Relaxed point defects in SnCaScMg7 (Cmcm)

Each is one defect in a periodic cell, named by the atoms that it adds and removes. Nearby atoms may have rearranged, and its site needn't be the most stable one. Unless it was free, the lattice is the bulk crystal's, which may come from another functional.

One interstitial H atom (Ca4HMg28Sc4Sn4), relaxed in r2SCAN with the lattice free:
41
Lattice="4.5778 -0.0018 4.5301 -0.0001 -0.0116 9.0604 6.8468 -23.4613 13.6204" pbc="T T T"
Mg 2.289 -3.248 3.39
Mg 2.29 -1.101 5.649
Mg 2.288 -5.502 5.655
Mg 4.578 -3.315 5.654
Sn 4.574 -9.654 7.917
Mg 2.283 -7.719 7.916
Mg 4.576 -5.429 7.917
Mg 2.287 -3.246 7.92
Mg 4.589 -1.131 7.922
Ca 6.866 -10.485 10.178
Sc 4.573 -7.729 10.181
Mg 2.288 -5.508 10.18
Mg 4.576 -3.319 10.185
Mg 2.29 -1.106 10.197
H 4.566 -15.257 12.19
Ca 4.567 -12.957 12.421
Sn 4.57 -9.653 12.442
Mg 2.283 -7.724 12.445
Mg 4.576 -5.437 12.447
Sc 6.621 -15.73 12.46
Mg 4.57 -1.138 12.452
Mg 9.147 -15.686 14.591
Mg 6.857 -18.043 14.747
Sn 6.831 -13.79 14.698
Ca 6.854 -10.49 14.71
Sc 4.575 -7.735 14.71
Mg 6.85 -22.401 14.754
Mg 9.136 -22.405 17.017
Mg 6.831 -20.209 17.018
Mg 9.141 -18.122 17.041
Sc 7.088 -15.735 16.99
Ca 4.57 -12.99 16.98
Sn 6.885 -13.796 19.232
Mg 6.846 -22.407 19.28
Mg 9.14 -20.276 19.308
Mg 6.843 -18.049 19.277
Mg 9.147 -15.756 19.429
Mg 9.141 -22.448 21.545
Mg 6.869 -20.212 21.549
Mg 9.142 -17.966 21.549
Mg 9.141 -20.279 23.794
